Relaxed structures: amorphous Si88Al12 oxynitride with 53% N

A learned potential made each cell by melting and quenching, and DFT then relaxed it at 0 K.

A cell of the glass, with its volume free (Al5N33O30Si36), relaxed in r2SCAN+rVV10:
104
Lattice="10.893 0 0 0 10.893 0 0 0 10.893" pbc="T T T"
N 0.634 4.648 0.076
O 7.308 7.456 0.092
N 8.708 3.955 0.317
N 5.801 3.72 0.432
N 4.721 9.67 0.898
Si 4.675 0.559 0.971
N 0.815 7.516 1.122
O 2.991 3.374 1.201
N 9.037 0.629 1.276
Al 0.738 5.742 1.63
Si 10.474 8.557 1.586
N 9.099 7.509 1.705
Si 7.465 7.117 1.83
N 6.282 0.423 1.934
Si 8.615 4.323 1.978
Si 6.216 4.029 2.102
N 7.209 5.474 2.116
N 3.503 0.891 2.171
Si 7.768 1.257 2.322
Al 2.086 1.989 2.304
Si 5.738 9.662 2.285
O 0.454 1.552 2.535
N 7.551 2.978 2.457
N 10.118 4.942 2.541
O 6.557 8.275 2.511
Si 10.11 0.509 2.604
Si 3.241 4.319 2.571
N 2.463 5.782 2.578
N 10.872 9.812 2.705
N 4.827 3.912 3.058
O 8.821 0.862 3.607
Si 3.804 0.216 3.706
N 2.484 3.23 3.736
O 4.844 9.856 3.658
O 1.68 7.989 3.911
Si 1.115 9.504 3.975
Si 2.455 6.588 4.117
Si 9.885 5.1 4.213
O 2.344 10.556 4.19
Si 4.205 3.054 4.505
O 8.311 4.801 4.5
O 4.382 1.437 4.66
O 10.092 6.646 4.756
O 10.738 3.889 4.911
Si 1.458 3.89 5.01
O 1.716 5.496 5.104
N 3.842 6.915 5.077
O 0.266 9.63 5.348
N 4.386 4.053 5.771
Si 7.585 4.985 5.931
Si 4.677 5.621 5.93
O 8.109 8.162 5.927
N 6.299 6.143 6.013
O 1.911 2.926 6.21
Si 9.425 7.186 6.152
O 7.175 3.55 6.466
Si 3.789 7.891 6.478
Si 6.723 7.693 6.696
N 5.284 8.734 6.707
Si 0.726 9.048 6.783
N 8.805 5.774 6.885
N 2.416 8.693 6.998
O 10.559 7.861 7.09
O 4.05 6.373 7.5
O 6.499 0.233 7.598
O 0.01 1.998 7.625
O 9.013 0.37 7.739
Si 1.372 2.808 7.719
Si 5.295 10.081 7.805
N 3.791 0.03 7.92
Al 6.348 3.271 7.924
N 0.795 10.267 7.98
O 4.772 2.63 8.082
Si 10.52 0.599 8.293
O 1.219 4.292 8.293
O 7.128 7.547 8.263
Si 2.46 9.893 8.327
Si 8.645 5.432 8.513
Si 7.673 0.734 8.626
O 2.309 1.985 8.75
Si 3.872 1.517 8.775
O 9.591 4.117 8.832
N 6.994 4.938 9.091
N 7.31 2.297 9.178
Si 3.664 6.189 9.216
O 5.462 9.528 9.315
N 2.022 6.558 9.403
Al 6.418 6.712 9.607
Si 1.727 4.912 9.7
N 3.466 4.538 9.827
N 9.425 6.335 9.807
O 10.387 0.722 9.909
N 2.743 9.234 9.88
O 7.858 10.646 9.918
N 4.715 7.152 10.104
Si 7.271 3.595 10.281
Si 9.967 4.674 10.326
Si 4.39 8.855 10.335
N 4.272 1.582 10.49
Al 1.572 7.937 10.453
Si 9.268 10.733 10.717
Si 4.196 3.328 10.822
Si 9.008 7.625 10.82
N 9.885 9.125 10.854

A cell of the glass, with its volume free (Al5N33O28Si35), relaxed in r2SCAN+rVV10:
101
Lattice="10.5393 0 0 0 10.5393 0 0 0 10.5393" pbc="T T T"
Si 10.38 2.338 0.015
N 2.764 10.22 0.162
Si 7.156 5.684 0.485
O 2.103 7.218 0.453
Si 8.269 7.795 0.556
Si 4.422 10.235 0.593
Si 7.041 2.842 0.683
N 4.451 8.554 0.873
Si 2.618 5.772 0.993
O 8.014 1.632 1.225
O 3.268 2.594 1.193
N 7.789 4.332 1.256
N 6.774 7.119 1.313
N 10.36 2.745 1.695
O 1.434 5.041 1.823
Si 5.153 7.369 1.83
O 9.275 8.062 1.83
O 4.938 0.665 1.871
N 5.839 3.177 1.908
N 3.977 6.071 2.015
Si 4.473 2.313 2.172
Si 9.021 2.049 2.504
Si 0.755 3.799 2.637
Si 7.064 4.025 2.794
O 9.585 0.918 3.464
O 7.99 2.891 3.498
Si 9.44 7.993 3.46
O 10.122 4.288 3.614
O 6.905 5.399 3.613
O 1.866 3.249 3.673
Si 3.786 6.164 3.721
N 5.222 7.457 3.686
Al 4.86 0.549 3.844
N 4.177 2.178 3.78
O 3.807 9.775 3.801
O 10.36 9.176 4.02
O 10.137 6.7 4.075
O 7.902 7.941 4.098
Si 6.732 6.858 4.283
N 2.8 7.308 4.491
Si 10.387 0.128 4.614
Si 3.182 3.217 4.622
N 3.878 4.813 4.736
Si 3.979 8.492 4.699
Si 10.182 5.292 4.854
N 6.157 0.594 5.105
O 1.311 0.719 5.063
O 8.827 4.97 5.691
N 6.26 3.732 5.778
N 0.997 5.111 5.827
O 6.408 6.577 5.897
O 9.591 0.221 6.005
Si 6.534 2.052 5.959
Al 2.145 6.552 6.026
Al 5.083 5.183 6.128
N 3.008 2.476 6.23
N 4.54 8.971 6.292
Si 7.81 4.033 6.502
Si 5.8 10.182 6.485
Si 1.6 1.4 6.557
N 8.1 2.349 6.559
O 3.876 6.479 6.903
N 1.116 7.771 6.885
N 0.281 2.523 7.046
Si 9.399 1.436 7.084
O 8.822 7.372 7.223
Al 7.15 7.651 7.243
Si 0.742 4.278 7.3
O 5.588 1.269 7.354
N 7.009 9.557 7.416
Si 3.463 3.272 7.675
N 1.713 0.205 7.795
O 4.868 4.271 7.793
Si 10.301 7.294 7.837
Si 4.318 7.861 7.754
O 2.269 4.311 7.941
Si 1.53 9.031 7.965
N 7.624 4.723 8.093
N 10.41 5.491 8.265
O 8.938 0.591 8.376
N 5.797 7.724 8.613
N 3.023 8.391 8.726
Si 6.185 4.244 8.868
N 0.041 8.732 8.919
Si 5.337 1.51 9.012
N 3.808 2.322 9.051
Si 6.556 9.271 9.072
Si 9.073 4.996 9.166
Si 9.501 10.029 9.472
N 6.41 2.692 9.629
Al 1.586 0.705 9.682
O 9.366 3.462 9.769
N 5.486 10.534 9.758
N 1.373 2.547 9.912
N 8.031 9.143 10.048
O 5.886 5.248 10.088
N 8.527 6.301 10.192
Si 2.84 3.151 10.274
N 10.379 0.599 10.403
O 3.076 4.763 10.353
Si 2.949 8.507 10.443

A cell of the glass, with its volume free (Al5N33O30Si36), relaxed in r2SCAN+rVV10:
104
Lattice="10.7039 0 0 0 10.7039 0 0 0 10.7039" pbc="T T T"
N 9.698 7.309 0.095
O 1.524 1.627 0.219
N 4.763 3.309 0.321
N 10.149 3.082 0.435
Si 10.328 8.841 0.545
N 2.921 10.117 0.595
O 4.193 7.632 0.747
Si 7.847 10.555 0.946
O 6.512 9.543 1.054
Si 8.764 6.514 1.2
N 8.812 4.889 1.313
O 0.896 8.925 1.539
N 9.213 9.716 1.5
O 7.369 7.136 1.564
Si 4.831 3.676 1.937
Si 10.137 3.901 1.955
O 5.159 5.287 2
O 0.839 4.738 2.062
Si 4.32 6.654 2.069
Si 2.105 9.855 2.097
N 7.58 1.001 2.22
Si 6.579 8.388 2.226
O 4.548 0.868 2.309
N 3.256 3.295 2.572
O 1.946 0.652 2.706
Si 6.025 1.214 2.944
O 5.256 7.748 2.9
O 5.895 2.876 2.955
Si 2.157 4.536 3.044
N 2.893 6.189 2.957
Si 3.256 1.598 3.074
O 9.863 7.823 3.127
Si 9.136 9.349 3.172
O 2.703 8.89 3.28
Al 8.932 1.545 3.499
N 9.793 3.145 3.48
N 7.497 8.972 3.521
Si 2.628 7.458 4.082
N 9.682 10.601 4.191
O 9.817 5.577 4.336
N 5.913 0.238 4.509
N 1.502 3.967 4.498
Si 10.224 7.106 4.548
N 3.473 1.503 4.744
Si 10.555 4.154 4.801
Si 6.676 9.445 4.931
N 1.158 7.284 5.037
O 3.833 7.444 5.182
O 8.367 1.625 5.357
Si 4.833 1.043 5.631
Al 2.32 2.647 5.556
O 9.327 7.945 5.607
Si 9.14 0.12 5.794
N 6.44 7.938 5.899
O 7.838 9.836 6.106
N 5.698 2.477 6.186
O 5.262 5.313 6.169
Si 5.036 6.91 6.197
O 1.124 1.644 6.426
Si 7.367 2.462 6.465
N 10.54 4.359 6.583
O 7.88 3.969 6.673
Si 1.426 7.461 6.704
Si 8.04 7.905 6.651
N 3.113 3.654 6.791
Si 4.767 3.867 6.921
N 4.6 10.679 7.013
N 2.174 8.915 7.161
O 8.462 6.391 7.277
N 9.964 10.617 7.313
Si 9.084 4.794 7.39
O 2.134 6.146 7.49
Al 1.58 4.33 7.562
Si 3.889 9.152 7.569
Si 0.551 0.989 7.739
O 7.964 1.597 7.704
N 4.419 7.485 7.684
O 0.206 7.626 7.875
O 8.441 8.526 8.24
N 5.142 3.888 8.55
O 1.637 0.05 8.737
Si 4.758 0.485 8.711
Si 3.21 6.749 8.703
Si 1.245 8.946 8.689
O 10.608 1.977 8.839
Si 9.231 9.936 8.787
Al 9.5 6.916 8.937
N 9.307 5.034 9.085
N 4.337 9.606 9.203
O 3.533 1.451 9.276
Si 7.625 1.516 9.285
N 1.753 3.831 9.326
N 5.982 1.336 9.397
N 2.322 7.958 9.608
Al 3.583 3.979 9.681
N 10.579 9.415 9.665
Si 5.859 3.053 9.796
O 3.649 5.713 9.771
N 8.315 0.13 9.948
N 7.595 3.051 10.044
Si 0.714 2.773 10.069
Si 2.484 0.617 10.172
Si 8.904 4.051 10.435
Si 3.562 8.773 10.489

A cell of the glass, with its volume free (Al4N32O28Si35), relaxed in r2SCAN+rVV10:
99
Lattice="10.4155 0 0 0 10.4155 0 0 0 10.4155" pbc="T T T"
Si 3.149 6.808 0.027
N 10.118 2.77 0.14
Si 1.239 1.83 0.175
N 8.376 10.237 0.286
Si 3.848 4.126 0.474
O 6.834 5.763 0.561
Si 0.279 7.029 0.645
O 4.593 7.306 0.603
N 2.574 2.931 0.764
O 5.059 1.374 1.029
N 1.901 6.876 1.215
Si 5.514 6.299 1.473
O 1.295 1.076 1.637
Si 9.409 3.06 1.803
N 4.534 4.947 1.828
N 9.487 7.402 1.836
Si 8.286 0.184 1.928
O 8.772 4.545 1.892
N 8.13 1.909 2.162
Al 8.105 6.181 2.161
Si 2.017 2.468 2.38
Si 4.737 0.751 2.471
N 6.47 7.136 2.56
O 4.708 9.535 2.553
O 9.621 10.128 2.708
O 7.167 9.768 2.783
N 0.344 3.054 2.867
Si 1.95 7.121 2.953
Si 9.995 8.584 3.027
N 1.256 8.664 3.149
O 2.43 3.981 3.243
Si 6.025 8.668 3.185
N 3.213 1.387 3.322
Al 3.896 5 3.495
Si 7.247 2.279 3.586
O 0.838 5.953 3.577
N 5.714 1.53 3.668
Si 0.908 4.353 3.799
N 3.422 6.772 3.752
Al 2.068 10.189 3.842
O 6.959 3.866 3.855
O 8.17 5.98 4.415
Si 4.399 2.192 4.535
O 9.295 8.264 4.483
O 4.407 3.775 4.591
O 8.292 1.957 4.824
N 5.594 8.405 4.845
Si 3.959 7.816 5.018
Si 7.14 4.886 5.081
N 3.002 9.206 5.062
N 1.376 0.771 5.54
N 0.789 3.901 5.488
Si 8.842 7.101 5.485
O 5.801 5.598 5.621
O 4.285 1.834 6.12
Si 1.249 2.341 6.06
N 7.146 10.316 6.143
Si 8.078 1.137 6.181
O 10.015 6.25 6.173
Si 6.489 8.849 6.245
O 7.828 4.209 6.381
Si 2.272 9.863 6.393
N 3.773 6.949 6.541
N 7.709 7.602 6.624
Si 0.473 5.061 6.812
Si 4.922 5.686 7.017
O 2.144 2.673 7.344
O 4.27 4.238 7.329
N 1.273 8.721 7.3
Si 3.792 2.716 7.42
N 8.693 1.88 7.533
Si 2.363 7.291 7.541
O 1.644 5.852 7.567
N 3.461 10.077 7.58
Si 8.56 3.563 7.662
N 5.782 8.562 7.853
N 10.157 4.12 7.981
Si 6.958 7.36 8.158
N 6.06 5.894 8.354
O 9.442 9.912 8.524
Si 4.299 8.91 8.572
Si 0.667 9.467 8.765
N 4.044 1.949 8.901
Si 3.203 0.503 9.017
N 3.101 7.708 9.01
Al 8.342 0.93 9.152
N 8.056 4.122 9.22
O 6.71 1.432 9.295
N 1.501 0.564 9.365
O 7.937 7.716 9.414
Si 6.558 4.801 9.639
Si 9.753 4.262 9.662
O 3.2 5.262 9.914
Si 8.948 8.893 9.883
O 4.197 9.917 9.893
Si 5.409 2.012 9.961
N 0.156 8.339 9.959
N 5.379 3.693 10.121
O 10.295 5.637 10.284

A cell of the glass, with its volume free (Al5N33O30Si36), relaxed in r2SCAN+rVV10:
104
Lattice="10.648 0 0 0 10.648 0 0 0 10.648" pbc="T T T"
Si 8.655 6.999 0.021
N 7.138 7.907 0.08
Si 4.247 5.039 0.191
O 3.52 1.164 0.303
Si 3.359 8.185 0.328
O 10.374 4.224 0.74
O 7.677 3.216 0.785
N 4.807 3.619 1.025
Si 4.446 10.336 0.964
N 4.097 6.733 1.168
Al 6.04 6.957 1.277
O 1.221 0.866 1.448
Si 3.733 2.416 1.541
N 0.332 8.956 1.514
N 3.015 9.498 1.459
N 9.46 6.767 1.566
N 6.009 10.504 1.647
Si 6.431 3.811 1.682
O 6.62 5.408 1.729
O 2.336 3.141 1.941
Si 10.464 5.41 1.94
Si 1.501 10.05 2.111
N 1.477 5.695 2.242
Si 9.829 8.181 2.516
Si 3 6.505 2.566
O 8.536 9.194 2.582
O 4.176 1.406 2.698
Si 6.947 9.521 2.723
O 6.397 7.854 2.918
Al 5.888 1.158 3.076
N 6.445 2.922 3.126
Si 2.179 4.313 3.076
N 9.85 4.685 3.368
O 3.064 7.872 3.387
N 3.534 5.189 3.495
N 1.48 10.135 3.782
N 10.338 7.549 4.092
N 6.59 10.43 4.119
O 1.527 3.822 4.444
N 5.935 5.486 4.36
Si 6.688 6.951 4.368
Si 2.664 9.046 4.429
Si 10.568 3.508 4.513
Si 9.649 5.975 4.494
N 10.378 1.894 4.551
Si 6.271 3.799 4.561
O 8.171 6.485 4.765
Si 0.611 0.543 4.938
Si 4.363 5.285 4.981
N 4 9.897 5.1
Si 5.719 9.705 5.357
O 7.56 3.385 5.454
N 4.76 3.606 5.467
N 6.305 8.075 5.6
Si 0.148 8.417 5.557
O 10.175 4.929 5.722
O 3.841 6.648 5.739
N 1.827 8.231 5.707
N 10.167 10.022 5.667
O 1.806 0.572 6.085
Si 3.252 10.639 6.532
Si 3.026 7.695 6.824
O 5.9 10.468 6.762
O 10.287 7.558 6.888
Si 9.364 0.03 7.031
Si 4.598 2.822 7.011
Si 7.655 2.866 6.981
N 8.18 1.238 7.123
Si 6.467 7.318 7.13
O 3.852 1.37 7.153
O 0.005 2.961 7.346
N 5.9 5.752 7.254
Al 10.154 4.613 7.528
O 3.329 9.244 7.474
N 6.136 2.421 7.701
O 8.304 4.203 7.732
O 8.579 9.384 7.656
Si 6.665 0.746 7.837
O 7.996 6.941 7.832
O 3.842 3.977 7.865
N 3.145 6.582 8.109
Si 9.258 7.986 8.069
O 10.404 0.503 8.196
Si 4.498 5.46 8.186
O 5.896 8.29 8.258
Si 10.586 2.037 8.648
Al 7.099 5.332 8.704
N 0.575 5.284 8.838
Si 1.961 6.162 9.283
O 6.659 10.556 9.256
O 9.377 2.706 9.597
N 1.287 2.211 9.675
N 5.384 5.43 9.672
N 9.796 7.998 9.693
Si 6.214 8.995 9.678
O 1.271 10.117 9.941
N 8.383 5.426 10.047
Al 1.173 3.989 10.102
N 1.901 7.627 10.243
N 2.681 4.943 10.293
N 4.662 9.138 10.381
Si 0.57 8.685 10.456
Si 1.749 0.898 10.561
Si 8.872 3.897 10.583

A cell of the glass, with its volume free (Al5N33O28Si35), relaxed in r2SCAN+rVV10:
101
Lattice="10.6947 0 0 0 10.6947 0 0 0 10.6947" pbc="T T T"
N 6.708 2.272 0.126
Si 0.937 3.754 0.224
O 3.698 7.088 0.232
N 1.043 7.236 0.193
Al 2.511 8.395 0.151
Al 8.055 0.999 0.271
O 4.273 3.265 0.253
N 8.984 6.473 0.354
Si 8.976 4.719 0.835
Si 5.283 2.335 1.124
O 1.423 2.491 1.113
N 10.688 4.78 1.13
O 6.135 6.334 1.095
Si 6.02 9.872 1.096
O 7.59 10.275 1.137
Si 10.533 6.551 1.17
Si 0.193 1.374 1.286
N 9.328 2.093 1.285
O 2.41 9.572 1.438
N 5.065 0.65 1.523
N 8.108 4.471 2.266
Si 7.016 5.911 2.376
N 5.535 9.221 2.643
N 0.549 0.506 2.701
Si 8.737 2.84 2.708
O 10.293 6.807 2.786
Si 1.918 10.155 2.84
N 5.197 2.927 2.869
N 7.717 7.426 3.016
Si 4.741 0.006 3.114
O 7.642 1.808 3.308
N 3.173 0.273 3.729
N 5.988 5.515 3.65
Si 6.651 8.584 3.725
O 9.951 2.693 3.819
Si 9.132 7.082 3.937
O 1.63 8.934 3.886
Si 6.211 2.058 3.985
Si 5.136 4.167 4.103
Si 0.186 1.39 4.166
N 5.551 0.6 4.565
O 1.54 1.985 4.836
N 7.572 9.647 4.793
N 5.617 7.735 4.873
N 9.923 8.24 4.929
N 3.912 4.858 5.093
Si 6.554 6.249 5.093
Si 0.92 8.18 5.096
Si 2.906 1.177 5.209
N 6.227 3.267 5.189
N 8.265 6.115 5.152
Al 3.582 6.71 5.247
N 10.367 0.215 5.3
N 1.734 6.732 5.301
Si 9.114 9.658 5.455
Si 6.488 10.573 5.834
N 3.788 2.288 6.246
Si 3.419 3.922 6.421
O 10.414 5.553 6.442
O 8.525 3.758 6.537
O 2.683 0.232 6.594
Si 7.092 2.93 6.609
Si 8.858 5.357 6.559
Si 5.404 7.96 6.58
N 7.264 1.187 6.71
Si 1.261 5.789 6.654
N 5.959 6.203 6.73
N 3.741 7.894 6.725
O 1.113 9.01 6.71
O 1.888 4.304 6.756
Si 0.145 10.485 6.91
N 6.065 9.417 7.074
N 9.216 9.937 7.24
Si 3.491 1.268 7.672
Si 2.441 8.23 7.743
Si 8.155 0.405 7.999
O 0.516 0.904 7.994
O 4.118 4.497 7.951
O 8.357 6.115 7.958
N 6.52 3.615 8.134
Si 5.7 5.175 8.072
N 1.772 6.691 8.055
O 4.603 0.503 8.504
O 2.768 2.264 8.706
Al 5.686 9.894 8.869
N 8.757 1.714 9.035
O 10.541 5.55 9.096
O 2.573 9.008 9.133
O 7.279 10.524 9.225
Si 10.469 1.602 9.265
O 5.617 6.169 9.339
Si 8.98 5.807 9.43
Si 7.445 3.035 9.504
Al 3.448 3.624 9.497
O 0.296 3.066 9.592
Si 1.252 6.173 9.574
N 8.362 4.328 10.008
O 2.096 4.716 10.11
N 5.597 8.85 10.439
O 0.097 0.579 10.529
Si 5.277 7.155 10.655
